Relaxed structures: Fm-3m Al(110) on Pm-3m PrHg(110)

11 cells of Al(110) on 6 of PrHg(110), with [3-3-2] along [1-12]; the film is strained by +0.4% and +0.4% in the plane and −0.1% along its normal. The learned potential PET-MAD placed the film on the substrate, for up to three pairs of terminations. DFT then relaxed up to 6 Å on each side of the interface, with the rest of the substrate held and the rest of the film rigid, and the same atoms of each slab alone.

The interface (Al99Hg30Pr30), relaxed in r2SCAN+rVV10:
159
Lattice="7.6502 5.4096 0 -7.6502 10.8191 0 0 0 38.4" pbc="T T F"
Pr -0.003 5.393 6.841
Pr 3.822 5.393 6.841
Pr -3.829 10.802 6.841
Pr -0.003 10.802 6.841
Pr 3.822 10.802 6.841
Pr -0.003 16.212 6.841
Hg 1.91 2.689 7.031
Hg -1.916 8.098 7.031
Hg 1.91 8.098 7.031
Hg 5.735 8.098 7.031
Hg -1.916 13.508 7.031
Hg 1.91 13.508 7.031
Hg -1.905 5.41 9.516
Hg 1.92 5.41 9.516
Hg 5.745 5.41 9.516
Hg -5.73 10.82 9.516
Hg -1.905 10.82 9.516
Hg 1.92 10.82 9.516
Pr 0.002 2.701 9.756
Pr -3.823 8.111 9.756
Pr 0.002 8.111 9.756
Pr 3.827 8.111 9.756
Pr -3.823 13.521 9.756
Pr 0.002 13.521 9.756
Pr 0 0 12.471
Hg -1.913 2.705 12.471
Hg 1.913 2.705 12.471
Pr -3.825 5.41 12.471
Pr 0 5.41 12.471
Pr 3.825 5.41 12.471
Hg -5.738 8.114 12.471
Hg -1.913 8.114 12.471
Hg 1.913 8.114 12.471
Pr -3.825 10.819 12.471
Pr 0 10.819 12.471
Hg -1.913 13.524 12.471
Hg 1.753 5.421 15.026
Hg 5.896 5.409 15.025
Pr 3.747 8.302 15.091
Pr -3.754 13.339 15.092
Pr -0.004 2.714 15.245
Hg -1.835 10.774 15.186
Hg 1.836 10.873 15.19
Hg -1.845 5.425 15.258
Pr -0.019 8.049 15.337
Pr -3.83 8.124 15.267
Hg -5.82 10.817 15.26
Pr 0.015 13.596 15.342
Pr 3.824 5.411 17.327
Hg 2.125 2.558 17.702
Hg 5.514 8.277 17.699
Hg 2.154 8.191 17.834
Hg -2.163 13.453 17.835
Pr -0.007 10.821 18.021
Pr 0.452 5.124 18.235
Pr -3.486 5.659 18.172
Pr 7.195 5.72 18.226
Hg -1.687 8.18 18.157
Pr -4.188 10.578 18.179
Hg 1.662 13.468 18.173
Al 3.086 4.141 20.113
Al 4.546 6.688 20.11
Al -1.742 3.76 20.249
Al 0.77 8.589 20.182
Al -0.792 13.05 20.184
Al 1.724 1.659 20.251
Al -3.829 8.115 20.306
Al -0.906 6.42 20.397
Al -6.785 9.825 20.406
Al -2.189 10.519 20.373
Al 2.171 11.121 20.374
Al 5.665 4.434 21.33
Al 1.962 6.391 21.335
Al -0.663 1.428 21.505
Al 0.641 3.988 21.506
Al 3.392 8.805 21.476
Al -3.414 12.836 21.475
Al -3.044 5.84 21.697
Al -4.63 10.389 21.692
Al -0.01 10.822 21.756
Al -1.458 8.424 21.9
Al 1.439 13.224 21.895
Al 3.141 4.218 22.92
Al 4.487 6.604 22.918
Al 1.754 1.76 23.014
Al -1.776 3.654 23.013
Al 1.046 8.54 23.032
Al -1.068 13.103 23.032
Al -0.403 6.107 23.078
Al 0.379 15.536 23.082
Al -3.837 8.117 23.164
Al -2.405 10.677 23.152
Al 2.381 10.967 23.153
Al -0.712 1.489 24.433
Al 0.689 3.926 24.433
Al 5.536 4.453 24.414
Al 2.09 6.37 24.414
Al 3.474 8.782 24.434
Al -3.497 12.86 24.434
Al -2.795 5.866 24.508
Al -4.878 10.367 24.508
Al -0.012 10.821 24.534
Al -1.397 8.353 24.558
Al 1.374 13.289 24.556
Al 1.727 1.723 25.892
Al -1.751 3.691 25.892
Al 3.118 4.182 25.892
Al -0.36 6.149 25.892
Al 4.509 6.641 25.892
Al -3.837 8.117 25.892
Al 1.031 8.608 25.892
Al -2.446 10.575 25.892
Al 2.422 11.067 25.892
Al -1.055 13.034 25.892
Al 0.336 15.493 25.892
Al -0.708 1.477 27.325
Al 0.683 3.936 27.325
Al 5.551 4.427 27.325
Al -2.794 5.903 27.325
Al 2.074 6.394 27.325
Al -1.403 8.362 27.325
Al 3.465 8.853 27.325
Al -4.881 10.329 27.325
Al -0.013 10.82 27.325
Al -3.49 12.788 27.325
Al 1.378 13.279 27.325
Al 1.728 1.722 28.691
Al -1.75 3.689 28.691
Al 3.119 4.181 28.691
Al -0.359 6.148 28.691
Al 4.51 6.64 28.691
Al -3.836 8.116 28.691
Al 1.032 8.607 28.691
Al -2.445 10.574 28.691
Al 2.423 11.066 28.691
Al -1.054 13.033 28.691
Al 0.337 15.492 28.691
Al -0.711 1.469 30.157
Al 0.68 3.928 30.157
Al 5.549 4.42 30.157
Al -2.797 5.895 30.157
Al 2.071 6.387 30.157
Al -1.406 8.354 30.157
Al 3.462 8.846 30.157
Al -4.883 10.321 30.157
Al -0.015 10.813 30.157
Al -3.493 12.78 30.157
Al 1.376 13.272 30.157
Al 1.723 1.715 31.463
Al -1.754 3.682 31.463
Al 3.114 4.174 31.463
Al -0.364 6.141 31.463
Al 4.505 6.633 31.463
Al -3.841 8.108 31.463
Al 1.027 8.6 31.463
Al -2.45 10.567 31.463
Al 2.418 11.059 31.463
Al -1.059 13.026 31.463
Al 0.332 15.485 31.463

The strained slab of Fm-3m Al(110) alone (Al99), relaxed in r2SCAN+rVV10:
99
Lattice="7.6502 5.4096 0 -7.6502 10.8191 0 0 0 25.6" pbc="T T F"
Al 1.724 1.722 7.149
Al -1.753 3.689 7.149
Al 3.115 4.181 7.149
Al -0.362 6.148 7.149
Al 4.506 6.64 7.149
Al -3.84 8.116 7.149
Al 1.029 8.607 7.149
Al -2.449 10.574 7.149
Al 2.42 11.066 7.149
Al -1.058 13.033 7.149
Al 0.333 15.492 7.149
Al -0.71 1.477 8.502
Al 0.681 3.936 8.502
Al 5.549 4.427 8.502
Al -2.796 5.903 8.502
Al 2.072 6.394 8.502
Al -1.405 8.361 8.502
Al 3.463 8.853 8.502
Al -4.883 10.329 8.502
Al -0.014 10.82 8.502
Al -3.492 12.787 8.502
Al 1.377 13.279 8.502
Al 1.725 1.723 9.943
Al -1.753 3.69 9.943
Al 3.115 4.182 9.943
Al -0.362 6.149 9.943
Al 4.506 6.641 9.943
Al -3.839 8.116 9.943
Al 1.029 8.608 9.943
Al -2.448 10.575 9.943
Al 2.42 11.067 9.943
Al -1.057 13.034 9.943
Al 0.334 15.493 9.943
Al -0.71 1.478 11.361
Al 0.681 3.936 11.361
Al 5.55 4.428 11.361
Al -2.796 5.904 11.361
Al 2.072 6.395 11.361
Al -1.405 8.362 11.361
Al 3.463 8.854 11.361
Al -4.883 10.329 11.361
Al -0.014 10.821 11.361
Al -3.492 12.788 11.361
Al 1.377 13.28 11.361
Al 1.725 1.724 12.794
Al -1.752 3.691 12.794
Al 3.116 4.183 12.794
Al -0.362 6.15 12.794
Al 4.507 6.642 12.794
Al -3.839 8.117 12.794
Al 1.029 8.609 12.794
Al -2.448 10.576 12.794
Al 2.42 11.068 12.794
Al -1.057 13.035 12.794
Al 0.334 15.494 12.794
Al -0.71 1.477 14.228
Al 0.681 3.936 14.228
Al 5.55 4.428 14.228
Al -2.796 5.903 14.228
Al 2.072 6.395 14.228
Al -1.405 8.362 14.228
Al 3.463 8.854 14.228
Al -4.883 10.329 14.228
Al -0.014 10.821 14.228
Al -3.492 12.788 14.228
Al 1.377 13.28 14.228
Al 1.726 1.723 15.594
Al -1.752 3.69 15.594
Al 3.117 4.182 15.594
Al -0.361 6.149 15.594
Al 4.508 6.641 15.594
Al -3.838 8.116 15.594
Al 1.03 8.608 15.594
Al -2.447 10.575 15.594
Al 2.421 11.067 15.594
Al -1.056 13.034 15.594
Al 0.335 15.493 15.594
Al -0.713 1.47 17.06
Al 0.678 3.929 17.06
Al 5.547 4.42 17.06
Al -2.799 5.896 17.06
Al 2.069 6.388 17.06
Al -1.408 8.355 17.06
Al 3.46 8.847 17.06
Al -4.885 10.322 17.06
Al -0.017 10.814 17.06
Al -3.494 12.781 17.06
Al 1.374 13.273 17.06
Al 1.721 1.716 18.366
Al -1.756 3.683 18.366
Al 3.112 4.174 18.366
Al -0.365 6.141 18.366
Al 4.503 6.633 18.366
Al -3.843 8.109 18.366
Al 1.026 8.6 18.366
Al -2.452 10.568 18.366
Al 2.416 11.059 18.366
Al -1.061 13.026 18.366
Al 0.33 15.485 18.366
